Relaxed crystal structures

AgCuF3 (P21/c), relaxed in r2SCAN+U+rVV10:
{"group": "P2_1/c", "cell": {"a": 7.561, "b": 5.687, "c": 5.674, "beta": 90.44}, "sites": [["Ag", "4e", 0.2502, 0.007, 0.4654], ["Cu", "2a", 0, 0, 0], ["Cu", "2b", 0.5, 0, 0], ["F", "4e", 0.0444, 0.238, 0.6962], ["F", "4e", 0.2503, 0.5881, 0.5145], ["F", "4e", 0.4534, 0.1958, 0.7379]]}

Sr2CuF6 (Cmce), relaxed in r2SCAN+U+rVV10:
{"group": "Cmce", "cell": {"a": 16.383, "b": 5.68, "c": 5.677}, "sites": [["Sr", "8d", 0.3383, 0, 0], ["Cu", "4a", 0, 0, 0], ["F", "8e", 0.25, 0.2562, 0.25], ["F", "16g", 0.0803, 0.1688, 0.1692]]}

NaCu3F7 (C2/c), relaxed in r2SCAN+U+rVV10:
{"group": "C2/c", "cell": {"a": 12.047, "b": 7.228, "c": 6.876, "beta": 121.21}, "sites": [["Na", "4a", 0, 0, 0], ["Cu", "4b", 0, 0.5, 0], ["Cu", "4c", 0.25, 0.25, 0], ["Cu", "4d", 0.25, 0.25, 0.5], ["F", "4e", 0, 0.3884, 0.25], ["F", "8f", 0.0946, 0.2906, -0.0006], ["F", "8f", 0.1553, 0.0322, 0.3938], ["F", "8f", 0.1695, 0.3003, 0.6778]]}

NaCuZn2F7 (C2/c), relaxed in r2SCAN+U+rVV10:
{"group": "C2/c", "cell": {"a": 12.19, "b": 7.109, "c": 7.076, "beta": 122.26}, "sites": [["Na", "4a", 0, 0, 0], ["Zn", "4b", 0, 0.5, 0], ["Zn", "4c", 0.25, 0.25, 0], ["Cu", "4d", 0.25, 0.25, 0.5], ["F", "4e", 0, 0.385, 0.25], ["F", "8f", 0.0968, 0.2831, 0.0079], ["F", "8f", 0.1638, 0.0204, 0.4022], ["F", "8f", 0.165, 0.3063, 0.6647]]}

CuTiF6 (P-1), relaxed in r2SCAN+U+rVV10:
{"group": "P-1", "cell": {"a": 4.881, "b": 4.945, "c": 5.272, "alpha": 63.13, "beta": 89.78, "gamma": 61.61}, "sites": [["Cu", "1a", 0, 0, 0], ["Ti", "1f", 0.5, 0, 0.5], ["F", "2i", 0.1279, 0.1293, 0.2508], ["F", "2i", 0.2485, 0.1394, 0.7415], ["F", "2i", 0.4151, 0.4568, 0.2702]]}

CaCuF4 (I4/mcm), relaxed in r2SCAN+U+rVV10:
{"group": "I4/mcm", "cell": {"a": 5.35, "c": 10.288}, "sites": [["Ca", "4a", 0, 0, 0.25], ["Cu", "4d", 0, 0.5, 0], ["F", "16l", 0.181, 0.681, 0.1274]]}

Ba2CuF6 (Cmce), relaxed in r2SCAN+U+rVV10:
{"group": "Cmce", "cell": {"a": 15.697, "b": 5.793, "c": 5.865}, "sites": [["Ba", "8d", 0.3505, 0, 0], ["Cu", "4a", 0, 0, 0], ["F", "8d", 0.1194, 0, 0], ["F", "8e", 0.25, 0.248, 0.25], ["F", "8f", 0, 0.286, 0.1751]]}

NaCuNi2F7 (C2/c), relaxed in r2SCAN+U+rVV10:
{"group": "C2/c", "cell": {"a": 12.181, "b": 7.02, "c": 7.019, "beta": 122.89}, "sites": [["Na", "4a", 0, 0, 0], ["Ni", "4b", 0, 0.5, 0], ["Ni", "4c", 0.25, 0.25, 0], ["Cu", "4d", 0.25, 0.25, 0.5], ["F", "4e", 0, 0.3833, 0.25], ["F", "8f", 0.1004, 0.2814, 0.0206], ["F", "8f", 0.1653, 0.0168, 0.4033], ["F", "8f", 0.1612, 0.3106, 0.6651]]}
